Relaxed structures: P21/c SrNb2O6(101) on P42/mnm TiO2(101)

1 cell of SrNb2O6(101) on 3 of TiO2(101), with [010] along [10-1]; the film is strained by +2.2% and −2.3% in the plane and +0.4% along its normal. The learned potential PET-MAD placed the film on the substrate, for up to three pairs of terminations. DFT then relaxed up to 6 Å on each side of the interface, with the rest of the substrate held and the rest of the film rigid, and the same atoms of each slab alone.

The interface (24 Nb, 168 O, 12 Sr and 48 Ti atoms), relaxed in r2SCAN+rVV10:
252
Lattice="0 5.4581 0 -13.7624 0 0 0 0 51.84" pbc="T T F"
O -12.801 1.795 6.617
O -8.214 1.795 6.617
O -3.626 1.795 6.617
O -12.432 4.523 6.618
O -7.845 4.523 6.618
O -3.257 4.523 6.618
Ti -13.534 0.342 7.422
Ti -8.947 0.342 7.422
Ti -4.359 0.342 7.422
Ti -11.697 3.07 7.422
Ti -7.109 3.07 7.422
Ti -2.522 3.07 7.422
O -10.566 1.435 8.061
O -5.978 1.435 8.061
O -1.391 1.435 8.061
O -10.079 4.165 8.063
O -5.492 4.165 8.063
O -0.904 4.165 8.063
O -12.839 0.213 9.094
O -8.252 0.213 9.094
O -3.664 0.213 9.094
O -12.393 2.943 9.095
O -7.805 2.943 9.095
O -3.218 2.943 9.095
Ti -11.362 1.361 9.774
Ti -6.774 1.361 9.774
Ti -2.187 1.361 9.774
Ti -9.282 4.089 9.772
Ti -4.694 4.089 9.772
Ti -0.107 4.089 9.772
O -10.088 2.569 10.563
O -5.501 2.569 10.563
O -0.913 2.569 10.563
O -10.556 5.298 10.563
O -5.969 5.298 10.563
O -1.381 5.298 10.563
O -12.358 1.347 11.532
O -7.771 1.347 11.532
O -3.183 1.347 11.532
O -12.872 4.076 11.534
O -8.284 4.076 11.534
O -3.697 4.076 11.534
Ti -9.175 2.554 12.3
Ti -4.588 2.554 12.3
Ti 0 2.554 12.3
Ti -11.469 5.283 12.3
Ti -6.881 5.283 12.3
Ti -2.294 5.283 12.3
O -10.073 0.998 13.056
O -5.485 0.998 13.056
O -0.898 0.998 13.056
O -10.571 3.727 13.056
O -5.983 3.727 13.056
O -1.396 3.727 13.056
O -12.864 2.507 14.029
O -8.277 2.507 14.029
O -3.689 2.507 14.029
O -12.367 5.237 14.029
O -7.779 5.237 14.029
O -3.192 5.237 14.029
Ti -9.175 0.952 14.786
Ti -4.588 0.952 14.786
Ti 0 0.952 14.786
Ti -11.469 3.681 14.786
Ti -6.881 3.681 14.786
Ti -2.294 3.681 14.786
O -10.571 2.125 15.542
O -5.983 2.125 15.542
O -1.396 2.125 15.542
O -10.073 4.854 15.542
O -5.485 4.854 15.542
O -0.898 4.854 15.542
O -12.864 0.905 16.515
O -8.277 0.905 16.515
O -3.689 0.905 16.515
O -12.367 3.634 16.515
O -7.779 3.634 16.515
O -3.192 3.634 16.515
Ti -11.469 2.078 17.271
Ti -6.881 2.078 17.271
Ti -2.294 2.078 17.271
Ti -9.175 4.807 17.271
Ti -4.588 4.807 17.271
Ti 0 4.807 17.271
O -10.571 0.522 18.028
O -5.983 0.522 18.028
O -1.396 0.522 18.028
O -10.073 3.251 18.028
O -5.485 3.251 18.028
O -0.898 3.251 18.028
O -12.367 2.032 19.001
O -7.779 2.032 19.001
O -3.192 2.032 19.001
O -12.864 4.761 19.001
O -8.277 4.761 19.001
O -3.689 4.761 19.001
Ti -11.469 0.476 19.757
Ti -6.881 0.476 19.757
Ti -2.294 0.476 19.757
Ti -9.175 3.205 19.757
Ti -4.588 3.205 19.757
Ti 0 3.205 19.757
O -10.082 1.662 20.524
O -5.467 1.654 20.499
O -10.605 4.385 20.516
O -5.972 4.387 20.508
O -1.393 4.388 20.512
O -0.899 1.676 20.553
O -3.188 0.413 21.483
O -12.367 0.474 21.53
O -7.777 0.451 21.459
O -3.649 3.14 21.464
O -12.875 3.21 21.507
O -8.278 3.163 21.464
Ti -13.667 1.696 22.233
Ti -2.367 4.255 22.202
Ti -6.902 4.43 22.189
Ti -4.497 1.514 22.317
Ti -9.211 1.693 22.262
Ti -11.429 4.382 22.355
O -10.011 0.016 22.885
O -5.885 2.828 22.888
O -5.534 0.102 23.009
O -0.947 0.093 22.95
O -10.593 2.762 23.042
O -1.406 2.822 23.072
O -8.214 1.529 23.946
O -7.799 4.187 23.866
O -12.94 1.614 24.048
O -3.686 1.612 24.017
O -3.248 4.289 23.957
O -12.355 4.387 24.065
Ti -6.647 2.665 24.5
Ti -0.132 5.4 24.51
Ti -9.05 5.382 24.639
Ti -2.305 2.909 24.744
Ti -11.385 2.466 24.89
Ti -4.797 5.449 24.92
O -10.536 1.007 25.175
O -9.957 3.758 25.531
O -5.769 3.995 25.453
O -0.913 4.034 25.465
O -5.998 1.31 25.568
O -1.335 1.279 25.684
O -8.329 0.033 26.361
O -3.688 5.412 26.353
O -12.044 2.245 26.812
O -3.217 2.912 26.799
Nb -2.224 1.24 27.389
Nb -9.389 4.251 27.38
Sr -13.435 4.065 27.673
O -10.977 5.112 27.79
O -9.55 2.374 27.911
Sr -6.872 1.389 27.963
O -1.792 4.997 28.018
Nb -3.801 4.317 28.103
Nb -11.259 1.559 28.426
O -3.933 0.764 28.53
O -1.073 2.186 28.537
O -5.411 3.545 28.723
O -8.066 4.529 28.706
O -12.881 0.457 29.27
O -12.184 2.844 29.46
O -6.074 0.422 30.04
O -3.098 3.947 29.961
O -10.234 0.886 30.062
O -7.871 2.398 30.347
Nb -0.085 1.715 30.361
Nb -6.847 4.299 30.388
Sr -4.246 1.798 30.738
O -1.695 0.838 30.86
O -0.521 3.586 30.97
Sr -11.72 4.55 31.186
Nb -9.021 1.439 31.416
Nb -2.125 4.446 31.522
O -8.189 5.055 31.509
O -5.672 3.597 31.695
O -12.789 1.364 31.85
O -10.195 2.805 32.119
O -3.782 0.067 32.43
O -3.012 3.101 32.546
O -10.366 0.368 32.852
O -7.815 1.77 33.145
O -1.103 5.088 33.241
Nb -11.477 1.774 33.544
O -12.472 3.564 33.511
Nb -4.656 4.178 33.485
Sr -8.769 4.127 33.8
O -6.267 5.04 34.002
O -5.146 2.32 34.133
Sr -2.669 1.387 34.334
O -12.698 0.818 34.615
Nb -13.719 4.501 34.576
Nb -6.755 1.446 34.652
O -10.323 2.353 34.883
O -3.591 4.501 34.983
O -1.048 3.092 35.275
O -8.396 0.372 35.589
O -7.636 2.799 35.692
O -1.218 0.077 36.009
O -12.442 4.131 36.3
O -5.712 0.814 36.398
Nb -9.282 1.724 36.631
O -3.335 2.352 36.666
Nb -2.317 4.125 36.708
Sr -13.366 1.776 36.946
O -10.885 0.85 37.148
O -9.766 3.59 37.276
Sr -7.266 4.502 37.481
Nb -4.561 1.397 37.739
Nb -11.379 4.446 37.8
O -3.555 5.071 37.773
O -1.168 3.539 38.04
O -8.214 1.407 38.135
O -5.666 2.805 38.428
O -13.016 0.067 38.739
O -12.246 3.101 38.854
O -5.837 0.368 39.161
O -3.286 1.77 39.453
O -10.336 5.088 39.549
O -7.956 3.558 39.781
Nb -0.093 4.185 39.815
Nb -6.919 1.782 39.881
Sr -4.225 4.087 40.084
O -1.756 5.012 40.265
O -0.625 2.308 40.473
Sr -11.752 1.413 40.566
Nb -2.217 1.376 40.915
Nb -9.153 4.52 40.874
O -8.155 0.832 40.974
O -5.772 2.358 41.191
O -12.861 4.658 41.295
O -10.261 3.153 41.609
O -3.888 0.295 41.832
O -3.047 2.696 42.087
O -10.361 0.123 42.379
O -7.826 3.971 42.492
O -1.282 0.638 42.703
O -12.58 2.487 42.739
Nb -4.604 1.62 43.006
Nb -11.499 4.2 43.094
Sr -8.886 1.881 43.355
O -6.425 0.925 43.551
Nb -13.722 1.417 43.727
O -4.962 3.498 43.74
Nb -6.598 4.476 43.787
Sr -2.573 4.298 43.885
O -12.661 5.334 44.211
O -10.516 3.428 44.332
O -3.748 0.992 44.425
O -0.837 2.503 44.831
O -7.457 4.058 45.235

The strained slab of P21/c SrNb2O6(101) alone (24 Nb, 72 O and 12 Sr atoms), relaxed in r2SCAN+rVV10:
108
Lattice="0 5.4581 0 -13.7624 0 0 0 0 33.6" pbc="T T F"
O -8.586 4.567 7.195
O -1.433 0.671 7.613
O -12.283 2.174 8.019
O -5.505 5.213 8.116
O -3.344 3.323 8.245
Nb -9.427 4.153 8.648
Sr -13.457 4.323 8.558
Nb -2.303 1.762 8.713
O -11.072 5.123 8.71
O -9.604 2.245 8.895
Sr -7.134 1.301 9.089
Nb -11.42 1.542 9.433
Nb -4.518 4.443 9.351
O -3.45 0.702 9.705
O -0.984 2.525 9.757
O -8.186 4.656 9.937
O -5.665 3.06 10.069
O -12.975 0.461 10.368
O -12.148 2.866 10.611
O -5.764 0.032 10.838
O -3.161 3.986 11.149
O -10.25 0.811 11.244
Nb -0.045 1.788 11.532
O -7.877 2.345 11.474
Nb -6.874 4.113 11.563
Sr -4.267 1.764 11.884
O -1.641 0.865 11.972
O -0.508 3.612 12.184
Sr -11.796 4.538 12.353
Nb -9.108 1.385 12.563
Nb -2.165 4.446 12.637
O -8.073 5.076 12.654
O -5.706 3.552 12.897
O -12.745 1.391 13.002
O -10.188 2.805 13.283
O -3.776 0.068 13.594
O -3.006 3.102 13.709
O -10.36 0.369 14.016
O -7.809 1.771 14.308
O -1.097 5.088 14.404
Nb -4.65 4.179 14.649
Nb -11.47 1.775 14.707
O -12.466 3.564 14.675
Sr -8.763 4.128 14.963
O -6.26 5.041 15.166
O -5.14 2.32 15.297
Sr -2.663 1.388 15.497
Nb -13.713 4.502 15.74
O -12.692 0.818 15.779
Nb -6.749 1.447 15.816
O -10.317 2.354 16.047
O -3.585 4.502 16.146
O -1.042 3.092 16.439
O -8.389 0.373 16.752
O -7.63 2.8 16.855
O -1.212 0.078 17.172
O -12.436 4.131 17.464
O -5.706 0.815 17.562
Nb -9.276 1.725 17.794
O -3.329 2.353 17.829
Nb -2.311 4.125 17.872
Sr -13.36 1.777 18.11
O -10.879 0.851 18.312
O -9.76 3.59 18.44
Sr -7.26 4.503 18.644
Nb -4.555 1.398 18.903
O -3.549 5.072 18.937
Nb -11.373 4.446 18.964
O -1.162 3.54 19.204
O -8.208 1.408 19.299
O -5.66 2.805 19.591
O -13.01 0.068 19.902
O -12.24 3.102 20.018
O -5.831 0.369 20.324
O -3.28 1.771 20.617
O -10.33 5.088 20.713
O -7.95 3.559 20.945
Nb -6.913 1.783 21.044
Nb -0.087 4.186 20.978
Sr -4.219 4.088 21.247
O -1.75 5.013 21.429
O -0.619 2.309 21.637
Sr -11.746 1.413 21.729
Nb -9.146 4.521 22.037
O -8.149 0.833 22.138
Nb -2.211 1.377 22.079
O -5.766 2.359 22.355
O -12.855 4.659 22.459
O -10.255 3.154 22.773
O -3.882 0.295 22.995
O -3.041 2.696 23.25
O -10.355 0.123 23.543
O -7.82 3.972 23.656
O -1.276 0.639 23.867
O -12.574 2.488 23.903
Nb -4.598 1.621 24.17
Nb -11.493 4.201 24.257
Sr -8.88 1.882 24.518
O -6.419 0.926 24.715
Nb -13.716 1.418 24.891
O -4.955 3.499 24.904
Sr -2.567 4.299 25.048
Nb -6.592 4.477 24.95
O -12.655 5.335 25.374
O -10.51 3.429 25.495
O -3.742 0.993 25.588
O -0.831 2.504 25.994
O -7.451 4.059 26.398
